Relaxed structures: I4/mmm In(110) on P6/mmm LaZn5(10-10)

8 cells of In(110) on 4 of LaZn5(10-10), with [1-1-1] along [1-213]; the film is strained by +3.0% and −0.5% in the plane and −2.1% along its normal. The learned potential PET-MAD placed the film on the substrate, for up to three pairs of terminations. DFT then relaxed up to 6 Å on each side of the interface, with the rest of the substrate held and the rest of the film rigid, and the same atoms of each slab alone.

The interface (In40La12Zn60), relaxed in r2SCAN+rVV10:
112
Lattice="4.1829 5.4098 0 -12.5488 5.4098 0 0 0 38.4" pbc="T T F"
Zn -8.375 5.402 7.387
Zn -4.192 5.402 7.387
Zn -0.009 5.402 7.387
Zn 4.174 5.402 7.387
Zn -2.099 1.282 8.155
Zn -6.28 4.118 8.16
Zn -2.097 4.118 8.16
Zn 2.086 4.118 8.16
Zn -10.464 6.692 8.155
Zn -6.282 6.692 8.155
Zn -2.099 6.692 8.155
Zn -6.28 9.527 8.16
Zn -4.189 2.699 8.49
Zn -0.006 2.699 8.49
Zn -8.372 8.109 8.49
Zn -4.189 8.109 8.49
Zn -2.093 2.702 10.333
Zn 2.09 2.702 10.333
Zn -6.276 8.112 10.333
Zn -2.093 8.112 10.333
La -8.364 5.408 10.369
La -4.181 5.408 10.369
La 0.002 5.408 10.369
La -8.364 10.818 10.369
Zn -4.183 2.702 11.902
Zn 0 2.702 11.902
Zn -8.366 8.112 11.902
Zn -4.183 8.112 11.902
Zn -2.091 1.353 12.644
Zn -6.274 4.057 12.644
Zn -2.091 4.057 12.644
Zn 2.091 4.057 12.644
Zn -10.457 6.762 12.644
Zn -6.274 6.762 12.644
Zn -2.091 6.762 12.644
Zn -6.274 9.467 12.644
Zn 0 0 13.424
Zn -8.366 5.41 13.424
Zn -4.183 5.41 13.424
Zn 0 5.41 13.424
La -4.179 2.707 14.979
La 0.011 2.706 14.982
Zn -10.461 5.414 14.988
Zn -6.285 5.398 14.98
Zn -2.081 5.423 14.979
Zn 2.096 5.407 14.987
La -8.376 8.115 14.985
La -4.188 8.114 14.981
Zn 0.001 0.002 16.538
Zn -8.382 5.402 16.542
Zn -4.183 5.411 16.508
Zn 0.017 5.418 16.538
Zn -2.069 1.368 17.322
Zn -6.285 4.074 17.329
Zn -2.072 4.075 17.321
Zn -6.293 6.747 17.326
Zn -2.078 6.749 17.327
Zn -6.297 9.453 17.33
Zn 2.107 4.092 17.35
Zn -10.47 6.729 17.352
Zn -4.166 2.727 18.053
Zn 0.008 2.729 18.089
Zn -8.371 8.09 18.096
Zn -4.199 8.096 18.055
Zn -6.271 2.705 19.559
Zn 2.089 2.71 19.56
La -4.18 5.414 19.595
La -0.002 0.002 19.685
Zn -2.069 2.772 19.653
La -8.428 5.325 19.665
La 0.07 5.491 19.66
Zn -6.296 8.056 19.67
In -8.925 7.83 21.85
In -4.659 2.832 21.852
In 0.581 2.984 21.861
In -3.691 7.988 21.861
In -2.093 4.662 21.992
In -6.261 6.173 21.993
In -1.93 1.22 22.084
In -6.437 9.664 22.127
In -8.366 5.021 23.928
In 0.09 5.739 23.912
In 3.136 4.356 24.151
In -4.157 5.41 24.167
In -11.199 6.698 24.259
In -6.225 2.689 24.493
In -1.65 3.108 24.526
In -6.635 7.706 24.538
In -1.255 1.023 26.646
In -3.869 3.051 26.646
In 0.837 3.728 26.646
In -6.483 5.08 26.646
In -1.778 5.756 26.646
In -9.098 7.109 26.646
In -4.392 7.785 26.646
In -7.006 9.814 26.646
In -6.221 2.708 28.932
In -1.515 3.384 28.932
In -8.835 4.737 28.932
In -4.129 5.413 28.932
In 0.576 6.089 28.932
In -11.45 6.765 28.932
In -6.744 7.441 28.932
In -9.358 9.47 28.932
In -1.253 1.021 31.219
In -3.868 3.05 31.219
In 0.838 3.726 31.219
In -6.482 5.079 31.219
In -1.776 5.755 31.219
In -9.096 7.107 31.219
In -4.391 7.784 31.219
In -7.005 9.812 31.219

The strained slab of I4/mmm In(110) alone (In40), relaxed in r2SCAN+rVV10:
40
Lattice="4.1829 5.4098 0 -12.5488 5.4098 0 0 0 22.4" pbc="T T F"
In -1.256 1.014 6.495
In -3.874 3.043 6.497
In 0.836 3.727 6.495
In -6.478 5.084 6.495
In -1.777 5.754 6.494
In -9.101 7.104 6.492
In -4.394 7.781 6.494
In -7.001 9.811 6.498
In -6.226 2.711 8.823
In -1.521 3.381 8.819
In -8.831 4.742 8.825
In -4.128 5.415 8.826
In 0.571 6.086 8.831
In -11.453 6.769 8.826
In -6.746 7.447 8.827
In -9.359 9.469 8.822
In -1.252 1.021 11.214
In -3.866 3.049 11.214
In 0.84 3.726 11.214
In -6.48 5.078 11.214
In -1.775 5.754 11.214
In -9.095 7.107 11.214
In -4.389 7.783 11.214
In -7.003 9.812 11.214
In -6.218 2.706 13.5
In -1.512 3.382 13.5
In -8.832 4.735 13.5
In -4.127 5.411 13.5
In 0.579 6.087 13.5
In -11.447 6.763 13.5
In -6.741 7.439 13.5
In -9.355 9.468 13.5
In -1.25 1.019 15.787
In -3.865 3.048 15.787
In 0.841 3.724 15.787
In -6.479 5.077 15.787
In -1.773 5.753 15.787
In -9.094 7.105 15.787
In -4.388 7.782 15.787
In -7.002 9.81 15.787

The interface (In40La12Zn60), relaxed in r2SCAN+rVV10:
112
Lattice="4.1829 5.4098 0 -12.5488 5.4098 0 0 0 38.4" pbc="T T F"
Zn -2.096 1.277 7.516
Zn -6.28 4.127 7.519
Zn -2.097 4.127 7.519
Zn 2.086 4.127 7.519
Zn -10.462 6.687 7.516
Zn -6.279 6.687 7.516
Zn -2.096 6.687 7.516
Zn -6.28 9.537 7.519
Zn -4.189 2.7 7.869
Zn -0.006 2.7 7.869
Zn -8.372 8.11 7.869
Zn -4.189 8.11 7.869
La -8.365 5.407 9.529
La -4.182 5.407 9.529
La 0.001 5.407 9.529
La -8.365 10.817 9.529
Zn -2.094 2.702 9.69
Zn 2.089 2.702 9.69
Zn -6.277 8.112 9.69
Zn -2.094 8.112 9.69
Zn -4.185 2.702 11.156
Zn -0.002 2.702 11.156
Zn -8.368 8.111 11.156
Zn -4.185 8.111 11.156
Zn -2.093 1.341 11.93
Zn -6.275 4.071 11.924
Zn -2.092 4.071 11.924
Zn 2.09 4.071 11.924
Zn -10.459 6.751 11.93
Zn -6.276 6.751 11.93
Zn -2.093 6.751 11.93
Zn -6.275 9.48 11.924
Zn 0 0 12.67
Zn -8.366 5.41 12.67
Zn -4.183 5.41 12.67
Zn 0 5.41 12.67
La -4.183 2.705 14.232
La 0 2.705 14.232
Zn -10.457 5.41 14.232
Zn -6.274 5.41 14.232
Zn -2.091 5.41 14.232
Zn 2.091 5.41 14.232
La -8.366 8.115 14.232
La -4.183 8.115 14.232
Zn -0.016 5.401 15.743
Zn -12.535 5.414 15.84
Zn -8.358 5.408 15.799
Zn -4.209 5.421 15.761
Zn -2.127 4.042 16.529
Zn -2.11 1.3 16.566
Zn -6.274 4.08 16.579
Zn 2.082 4.064 16.583
Zn -2.118 6.723 16.553
Zn -10.418 6.758 16.626
Zn -6.284 6.761 16.602
Zn -6.271 9.518 16.624
Zn -4.199 2.625 17.298
Zn 0.001 2.648 17.27
Zn -4.182 8.136 17.355
Zn -8.371 8.216 17.382
Zn -2.097 2.665 18.765
La -0.107 5.254 18.824
Zn -2.031 8.064 18.811
Zn 2.047 2.731 18.909
La -4.152 5.333 18.887
La -8.292 5.478 18.95
Zn -6.263 8.159 18.861
La -0.073 0.167 19.008
Zn -4.094 8.093 20.209
Zn -4.105 2.499 20.319
Zn -8.36 8.225 20.35
Zn 0.608 3.251 21.053
In -1.983 3.708 21.402
In -5.996 4.104 21.412
In -10.389 6.603 21.407
In -2.135 6.568 21.454
In -6.165 6.976 21.512
In 1.289 5.864 21.749
In -8.429 10.136 22.203
In -8.897 4.301 22.255
In -0.756 1.824 23.674
In -8.354 7.21 23.679
In -3.79 2.832 23.86
In 1.685 3.61 23.933
In -3.934 7.307 23.979
In -1.224 5.406 24.138
In -6.217 4.935 24.251
In -6.621 9.75 24.489
In -5.849 2.525 26.407
In -1.144 3.201 26.407
In -8.464 4.554 26.407
In -3.758 5.23 26.407
In 0.948 5.906 26.407
In -11.078 6.582 26.407
In -6.372 7.259 26.407
In -8.987 9.287 26.407
In -0.881 0.829 28.693
In -3.495 2.858 28.693
In 1.21 3.534 28.693
In -6.11 4.886 28.693
In -1.404 5.563 28.693
In -8.724 6.915 28.693
In -4.018 7.591 28.693
In -6.633 9.62 28.693
In -5.848 2.524 30.98
In -1.142 3.2 30.98
In -8.463 4.552 30.98
In -3.757 5.229 30.98
In 0.949 5.905 30.98
In -11.077 6.581 30.98
In -6.371 7.257 30.98
In -8.985 9.286 30.98

The interface (In40La12Zn60), relaxed in r2SCAN+rVV10:
112
Lattice="4.1829 5.4098 0 -12.5488 5.4098 0 0 0 38.4" pbc="T T F"
La -4.185 2.705 7.579
La -0.002 2.705 7.579
La -8.368 8.115 7.579
La -4.185 8.115 7.579
Zn -10.461 5.41 7.669
Zn -6.278 5.41 7.669
Zn -2.095 5.41 7.669
Zn 2.088 5.41 7.669
Zn -0.004 0.002 9.118
Zn -8.37 5.412 9.118
Zn -4.187 5.412 9.118
Zn -0.004 5.412 9.118
Zn -2.095 1.387 9.891
Zn -6.278 4.02 9.888
Zn -2.095 4.02 9.888
Zn 2.088 4.02 9.888
Zn -10.461 6.797 9.891
Zn -6.278 6.797 9.891
Zn -2.095 6.797 9.891
Zn -6.278 9.43 9.888
Zn -4.186 2.704 10.677
Zn -0.003 2.704 10.677
Zn -8.369 8.114 10.677
Zn -4.186 8.114 10.677
La 0.001 0 12.207
Zn -2.094 2.702 12.214
Zn 2.089 2.702 12.214
La -8.364 5.41 12.207
La -4.181 5.41 12.207
La 0.002 5.41 12.207
Zn -6.277 8.112 12.214
Zn -2.094 8.112 12.214
Zn -4.183 2.705 13.733
Zn 0 2.705 13.733
Zn -8.366 8.115 13.733
Zn -4.183 8.115 13.733
Zn -2.091 1.353 14.514
Zn -6.274 4.057 14.514
Zn -2.091 4.057 14.514
Zn 2.091 4.057 14.514
Zn -10.457 6.762 14.514
Zn -6.274 6.762 14.514
Zn -2.091 6.762 14.514
Zn -6.274 9.467 14.514
Zn 0 0.001 15.272
Zn -8.364 5.401 15.293
Zn -4.18 5.408 15.275
Zn -0.001 5.423 15.292
La -4.193 2.735 16.84
La 0 2.701 16.834
La -8.371 8.126 16.834
La -4.178 8.085 16.829
Zn -10.472 5.425 16.851
Zn -6.255 5.408 16.854
Zn -2.107 5.426 16.866
Zn 2.101 5.413 16.854
Zn -8.37 5.389 18.459
Zn 0.001 5.428 18.489
Zn -0.003 0.007 18.598
Zn -4.182 5.421 18.677
Zn -2.1 1.41 19.083
Zn -6.282 4.005 19.068
Zn -2.087 3.99 19.053
Zn 2.069 4.007 19.081
Zn -10.435 6.839 19.083
Zn -6.295 6.834 19.063
Zn -2.087 6.824 19.117
Zn -6.276 9.423 19.056
Zn -4.183 8.173 19.924
Zn -4.212 2.701 19.973
Zn -0.01 2.68 19.992
Zn -8.363 8.223 20.002
In -8.296 5.603 21.323
In -0.137 5.329 21.365
In -0.038 0.082 21.511
In -5.284 4.589 21.738
In -6.167 8.398 21.841
In -2.209 2.62 21.861
In 2.081 2.766 21.895
In -2.948 6.76 21.886
In 1.858 5.371 23.894
In -10.225 5.701 23.902
In -0.668 7.393 23.943
In -7.524 3.868 23.956
In -0.12 2.548 24.13
In -2.754 4.612 24.119
In -8.235 8.584 24.099
In -5.482 6.596 24.16
In 0.043 0.178 26.365
In -2.572 2.207 26.365
In 2.134 2.883 26.365
In -5.186 4.236 26.365
In -0.48 4.912 26.365
In -7.8 6.264 26.365
In -3.095 6.941 26.365
In -5.709 8.97 26.365
In -0.218 2.54 28.651
In -7.538 3.892 28.651
In -2.832 4.569 28.651
In 1.874 5.245 28.651
In -10.152 5.921 28.651
In -5.446 6.597 28.651
In -0.741 7.274 28.651
In -8.061 8.626 28.651
In 0.044 0.177 30.938
In -2.57 2.206 30.938
In 2.135 2.882 30.938
In -5.185 4.234 30.938
In -0.479 4.911 30.938
In -7.799 6.263 30.938
In -3.093 6.939 30.938
In -5.708 8.968 30.938
